Relaxed structures from a DFT study of these cases:
- the reaction Al* + NH3(g) → Al(NH3)* at a top Al atom (originally bonded to 2 O and 2 F) on amorphous Al2O3 with 7.2 F per nm²
- the reaction Al(NH3)* + 3 F* → Al vacancy + AlF3(NH3)(g) at a top Al atom (originally bonded to 2 O and 2 F) on amorphous Al2O3 with 7.2 F per nm²
- the reaction Al* + 3 F* → Al vacancy + AlF3(g) at a top Al atom (originally bonded to 2 O and 2 F) on amorphous Al2O3 with 7.2 F per nm²
- the reaction Al* + 3 F* + NH3(g) → Al vacancy + AlF3(NH3)(g) at a top Al atom (originally bonded to 2 O and 2 F) on amorphous Al2O3 with 7.2 F per nm²
- a top Al atom (originally bonded to 2 O and 2 F) carrying 1 NH3 on amorphous Al2O3 with 7.2 F per nm²

They can include metastable forms and reference structures, such as a clean host or a free molecule. Learned potentials proposed many of the starting structures, and made any amorphous part.

A slab (Al36F8H9NO53), relaxed in r2SCAN+rVV10 with the first 52 atoms held:
107
Lattice="10.3634 0 0 -0.0736 10.699 0 0 0 30" pbc="T T F"
H 0.559 4.656 6
H 9.607 0.713 6.199
H 5.632 10.403 6.731
O 0.467 5.129 6.829
O 9.748 10.666 6.761
H 9.216 6.821 7.071
O 5.081 10.394 7.52
H 5.85 3.325 7.611
H 1.074 0.032 7.696
O 8.667 6.339 7.703
O 9.895 2.857 7.856
O 7.309 9.059 7.923
O 7.394 1.112 8.008
O 5.21 2.731 8.013
O 2.407 3.369 8.13
Al 9.449 4.684 8.081
Al 1.776 5.05 8.104
O 2.843 6.349 8.106
Al 8.641 10.293 8.097
O 1.708 0.529 8.281
Al 1.059 2.227 8.485
Al 5.694 1.061 8.626
O 7.882 4.029 8.639
O 9.609 8.793 8.656
Al 8.473 2.212 8.85
Al 5.698 9.097 8.78
Al 8.071 7.672 8.858
O 3.776 9.044 9.201
Al 3.864 3.176 9.336
O 0.419 4.942 9.326
O 9.387 0.712 9.424
Al 3.141 7.388 9.432
O 4.031 1.361 9.509
O 6.329 7.542 9.528
Al 2.936 10.63 9.5
O 5.972 10.427 9.972
Al 6.879 4.149 10.114
O 0.801 2.328 10.245
O 5.134 4.168 10.174
Al 10.305 8.272 10.16
O 1.593 7.613 10.329
O 9.011 7.104 10.36
O 7.605 2.534 10.503
O 2.728 4.054 10.619
Al 0.226 0.58 10.739
O 4.096 6.629 10.674
Al 0.954 4.024 10.781
O 1.936 10.629 10.955
O 7.274 5.504 11.122
Al 5.875 6.843 11.183
O 9.971 9.604 11.252
Al 4.009 4.947 11.604
Al 5.918 10.098 11.637
Al 8.886 5.873 11.687
O 10.028 4.452 11.895
Al 8.067 1.864 12.086
Al 1.975 7.376 12.055
O 9.778 1.305 12.21
O 6.335 8.452 12.223
O 2.363 5.778 12.431
O 4.423 10.584 12.503
O 6.936 0.575 12.557
O 5.292 5.875 12.582
Al 2.597 10.467 12.689
O 0.327 7.569 12.772
Al 10.028 9.233 12.958
O 2.348 1.591 13.124
O 2.798 8.594 13.068
O 8.001 3.188 13.239
O 3.723 3.953 13.154
Al 0.638 1.368 13.52
O 8.782 5.908 13.474
O 0.884 10.322 13.618
Al 9.549 4.176 13.766
Al 5.492 0.534 13.859
Al 7.004 8.578 13.947
Al 2.476 4.959 14.027
O 8.706 8.902 13.981
O 5.464 2.265 14.125
Al 3.639 2.457 14.061
Al 5.284 5.934 14.3
Al 10.207 6.698 14.306
O 0.716 5.136 14.389
O 10.287 2.546 14.554
Al 6.903 3.164 14.643
Al 2.904 7.917 14.734
F 3.887 0.728 14.831
O 3.565 6.272 14.781
O 6.542 7.127 14.81
O 6.317 10.047 14.839
O 6.201 4.693 15.125
F 2.724 3.446 15.239
F 1.208 7.664 15.181
O 8.637 4.228 15.499
O 7.67 1.807 15.675
Al 7.614 5.799 15.691
F 9.19 6.84 15.749
F 3.64 8.945 15.773
H 9.015 9.447 15.905
Al 9.238 2.642 15.978
Al 7.111 0.214 16.228
N 8.597 9.878 16.74
H 9.298 10.455 17.208
F 9.89 1.929 17.323
F 7.33 6.039 17.315
H 8.358 9.114 17.373
F 6.153 0.313 17.556

A slab (Al36F8H9NO53), relaxed in r2SCAN+rVV10 with the first 52 atoms held:
107
Lattice="10.3634 0 0 -0.0736 10.699 0 0 0 30" pbc="T T F"
H 0.559 4.656 6
H 9.607 0.713 6.199
H 5.632 10.403 6.731
O 0.467 5.129 6.829
O 9.748 10.666 6.761
H 9.216 6.821 7.071
O 5.081 10.394 7.52
H 5.85 3.325 7.611
H 1.074 0.032 7.696
O 8.667 6.339 7.703
O 9.895 2.857 7.856
O 7.309 9.059 7.923
O 7.394 1.112 8.008
O 5.21 2.731 8.013
O 2.407 3.369 8.13
Al 9.449 4.684 8.081
Al 1.776 5.05 8.104
O 2.843 6.349 8.106
Al 8.641 10.293 8.097
O 1.708 0.529 8.281
Al 1.059 2.227 8.485
Al 5.694 1.061 8.626
O 7.882 4.029 8.639
O 9.609 8.793 8.656
Al 8.473 2.212 8.85
Al 5.698 9.097 8.78
Al 8.071 7.672 8.858
O 3.776 9.044 9.201
Al 3.864 3.176 9.336
O 0.419 4.942 9.326
O 9.387 0.712 9.424
Al 3.141 7.388 9.432
O 4.031 1.361 9.509
O 6.329 7.542 9.528
Al 2.936 10.63 9.5
O 5.972 10.427 9.972
Al 6.879 4.149 10.114
O 0.801 2.328 10.245
O 5.134 4.168 10.174
Al 10.305 8.272 10.16
O 1.593 7.613 10.329
O 9.011 7.104 10.36
O 7.605 2.534 10.503
O 2.728 4.054 10.619
Al 0.226 0.58 10.739
O 4.096 6.629 10.674
Al 0.954 4.024 10.781
O 1.936 10.629 10.955
O 7.274 5.504 11.122
Al 5.875 6.843 11.183
O 9.971 9.604 11.252
Al 4.009 4.947 11.604
Al 5.927 10.1 11.642
Al 8.882 5.906 11.67
O 10.039 4.541 11.885
Al 1.98 7.338 12.044
Al 8.109 1.842 12.081
O 6.379 8.447 12.212
O 9.8 1.236 12.276
O 2.361 5.737 12.418
O 4.445 10.561 12.541
O 6.967 0.554 12.557
O 5.287 5.883 12.582
O 0.309 7.523 12.705
Al 2.602 10.447 12.683
Al 10.049 9.207 12.93
O 2.836 8.531 13.048
O 8.03 3.199 13.179
O 3.727 3.961 13.193
O 2.374 1.503 13.269
O 8.698 5.934 13.5
O 0.964 10.201 13.534
Al 0.62 1.249 13.73
Al 9.632 4.208 13.703
Al 5.53 0.535 13.884
Al 7.042 8.563 13.926
Al 2.417 4.956 14.041
O 8.8 8.662 14.004
O 5.514 2.277 14.112
Al 3.662 2.452 14.108
Al 5.194 5.902 14.295
Al 10.141 6.864 14.323
O 0.124 2.812 14.353
O 0.678 5.324 14.399
Al 6.995 3.125 14.638
Al 2.859 7.93 14.729
O 3.51 6.274 14.804
O 6.522 7.102 14.77
O 6.41 10.02 14.821
F 4.02 0.737 14.944
O 6.228 4.692 15.061
Al 7.725 5.724 15.079
F 1.133 7.796 15.195
F 2.732 3.483 15.272
F 10.189 0.76 15.367
O 8.622 4.16 15.382
O 7.761 1.767 15.627
Al 9.441 2.513 15.806
F 9.043 6.75 15.824
F 3.635 8.913 15.785
Al 7.214 0.193 16.203
H 9.497 10.15 16.447
H 8.559 8.824 16.665
N 8.623 9.819 16.869
F 9.928 2.499 17.388
F 6.231 0.287 17.521
H 8.7 9.923 17.878

A slab (Al36F8H9NO53), relaxed in r2SCAN+rVV10 with the first 52 atoms held:
107
Lattice="10.3634 0 0 -0.0736 10.699 0 0 0 30" pbc="T T F"
H 0.559 4.656 6
H 9.607 0.713 6.199
H 5.632 10.403 6.731
O 0.467 5.129 6.829
O 9.748 10.666 6.761
H 9.216 6.821 7.071
O 5.081 10.394 7.52
H 5.85 3.325 7.611
H 1.074 0.032 7.696
O 8.667 6.339 7.703
O 9.895 2.857 7.856
O 7.309 9.059 7.923
O 7.394 1.112 8.008
O 5.21 2.731 8.013
O 2.407 3.369 8.13
Al 9.449 4.684 8.081
Al 1.776 5.05 8.104
O 2.843 6.349 8.106
Al 8.641 10.293 8.097
O 1.708 0.529 8.281
Al 1.059 2.227 8.485
Al 5.694 1.061 8.626
O 7.882 4.029 8.639
O 9.609 8.793 8.656
Al 8.473 2.212 8.85
Al 5.698 9.097 8.78
Al 8.071 7.672 8.858
O 3.776 9.044 9.201
Al 3.864 3.176 9.336
O 0.419 4.942 9.326
O 9.387 0.712 9.424
Al 3.141 7.388 9.432
O 4.031 1.361 9.509
O 6.329 7.542 9.528
Al 2.936 10.63 9.5
O 5.972 10.427 9.972
Al 6.879 4.149 10.114
O 0.801 2.328 10.245
O 5.134 4.168 10.174
Al 10.305 8.272 10.16
O 1.593 7.613 10.329
O 9.011 7.104 10.36
O 7.605 2.534 10.503
O 2.728 4.054 10.619
Al 0.226 0.58 10.739
O 4.096 6.629 10.674
Al 0.954 4.024 10.781
O 1.936 10.629 10.955
O 7.274 5.504 11.122
Al 5.875 6.843 11.183
O 9.971 9.604 11.252
Al 4.009 4.947 11.604
Al 5.923 10.085 11.636
Al 8.885 5.902 11.677
O 10.041 4.531 11.892
Al 1.983 7.348 12.049
Al 8.112 1.84 12.072
O 6.374 8.439 12.21
O 9.8 1.239 12.268
O 2.369 5.75 12.419
O 6.961 0.559 12.536
O 4.439 10.568 12.531
O 5.287 5.872 12.582
O 0.318 7.519 12.706
Al 2.592 10.45 12.685
Al 10.05 9.199 12.93
O 2.843 8.54 13.067
O 8.029 3.168 13.198
O 3.701 3.966 13.191
O 2.368 1.487 13.306
O 8.689 5.916 13.501
O 0.959 10.199 13.539
Al 0.579 1.236 13.743
Al 9.64 4.205 13.727
Al 5.55 0.553 13.838
Al 7.057 8.541 13.925
Al 2.404 4.973 14.04
O 8.806 8.609 13.976
O 5.494 2.289 14.094
Al 3.649 2.464 14.096
Al 5.191 5.908 14.294
Al 10.113 6.887 14.338
O 0.14 2.81 14.383
O 0.672 5.337 14.403
Al 6.978 3.14 14.644
Al 2.85 7.935 14.744
O 3.51 6.284 14.812
O 6.508 7.096 14.77
O 6.411 10.017 14.77
F 4.058 0.718 14.978
O 6.207 4.696 15.08
Al 7.723 5.723 15.096
F 1.141 7.8 15.199
F 9.945 0.728 15.255
F 2.768 3.478 15.299
O 8.596 4.135 15.378
O 7.644 1.802 15.723
Al 9.398 2.462 15.802
F 9.041 6.712 15.822
F 3.643 8.897 15.842
Al 7.215 0.158 16.164
H 4.835 10.239 16.884
F 8.12 9.927 17.104
N 5.573 0.225 17.261
H 5.077 1.112 17.257
F 9.958 2.514 17.357
H 5.686 10.678 18.229

A slab (Al36F8H9NO53), relaxed in r2SCAN+rVV10 with the first 52 atoms held:
107
Lattice="10.3634 0 0 -0.0736 10.699 0 0 0 30" pbc="T T F"
H 0.559 4.656 6
H 9.607 0.713 6.199
H 5.632 10.403 6.731
O 0.467 5.129 6.829
O 9.748 10.666 6.761
H 9.216 6.821 7.071
O 5.081 10.394 7.52
H 5.85 3.325 7.611
H 1.074 0.032 7.696
O 8.667 6.339 7.703
O 9.895 2.857 7.856
O 7.309 9.059 7.923
O 7.394 1.112 8.008
O 5.21 2.731 8.013
O 2.407 3.369 8.13
Al 9.449 4.684 8.081
Al 1.776 5.05 8.104
O 2.843 6.349 8.106
Al 8.641 10.293 8.097
O 1.708 0.529 8.281
Al 1.059 2.227 8.485
Al 5.694 1.061 8.626
O 7.882 4.029 8.639
O 9.609 8.793 8.656
Al 8.473 2.212 8.85
Al 5.698 9.097 8.78
Al 8.071 7.672 8.858
O 3.776 9.044 9.201
Al 3.864 3.176 9.336
O 0.419 4.942 9.326
O 9.387 0.712 9.424
Al 3.141 7.388 9.432
O 4.031 1.361 9.509
O 6.329 7.542 9.528
Al 2.936 10.63 9.5
O 5.972 10.427 9.972
Al 6.879 4.149 10.114
O 0.801 2.328 10.245
O 5.134 4.168 10.174
Al 10.305 8.272 10.16
O 1.593 7.613 10.329
O 9.011 7.104 10.36
O 7.605 2.534 10.503
O 2.728 4.054 10.619
Al 0.226 0.58 10.739
O 4.096 6.629 10.674
Al 0.954 4.024 10.781
O 1.936 10.629 10.955
O 7.274 5.504 11.122
Al 5.875 6.843 11.183
O 9.971 9.604 11.252
Al 4.009 4.947 11.604
Al 5.922 10.086 11.637
Al 8.885 5.903 11.677
O 10.039 4.531 11.891
Al 1.981 7.345 12.048
Al 8.113 1.841 12.073
O 6.373 8.439 12.212
O 9.8 1.239 12.269
O 2.367 5.746 12.416
O 6.961 0.559 12.538
O 4.441 10.568 12.542
O 5.287 5.873 12.581
O 0.316 7.518 12.704
Al 2.592 10.446 12.685
Al 10.05 9.198 12.93
O 2.842 8.538 13.063
O 8.028 3.169 13.198
O 3.704 3.966 13.19
O 2.373 1.484 13.308
O 8.689 5.916 13.501
O 0.959 10.199 13.537
Al 0.583 1.236 13.744
Al 9.641 4.207 13.724
Al 5.557 0.551 13.843
Al 7.056 8.54 13.927
Al 2.404 4.973 14.04
O 8.805 8.61 13.975
O 5.495 2.284 14.101
Al 3.65 2.467 14.097
Al 5.191 5.906 14.294
Al 10.113 6.887 14.338
O 0.143 2.812 14.377
O 0.671 5.337 14.402
Al 6.981 3.138 14.647
Al 2.851 7.933 14.743
O 3.509 6.28 14.81
O 6.508 7.095 14.771
O 6.417 10.018 14.777
F 4.05 0.725 14.997
O 6.21 4.694 15.078
Al 7.723 5.723 15.094
F 1.14 7.798 15.196
F 9.962 0.733 15.261
F 2.764 3.48 15.296
O 8.6 4.137 15.379
O 7.659 1.8 15.719
Al 9.409 2.469 15.802
F 9.041 6.712 15.821
F 3.646 8.891 15.834
Al 7.255 0.15 16.159
H 4.83 0.555 16.743
F 8.175 9.907 17.07
N 5.638 0.225 17.279
F 9.965 2.523 17.357
H 5.323 9.97 17.544
H 5.711 0.77 18.132
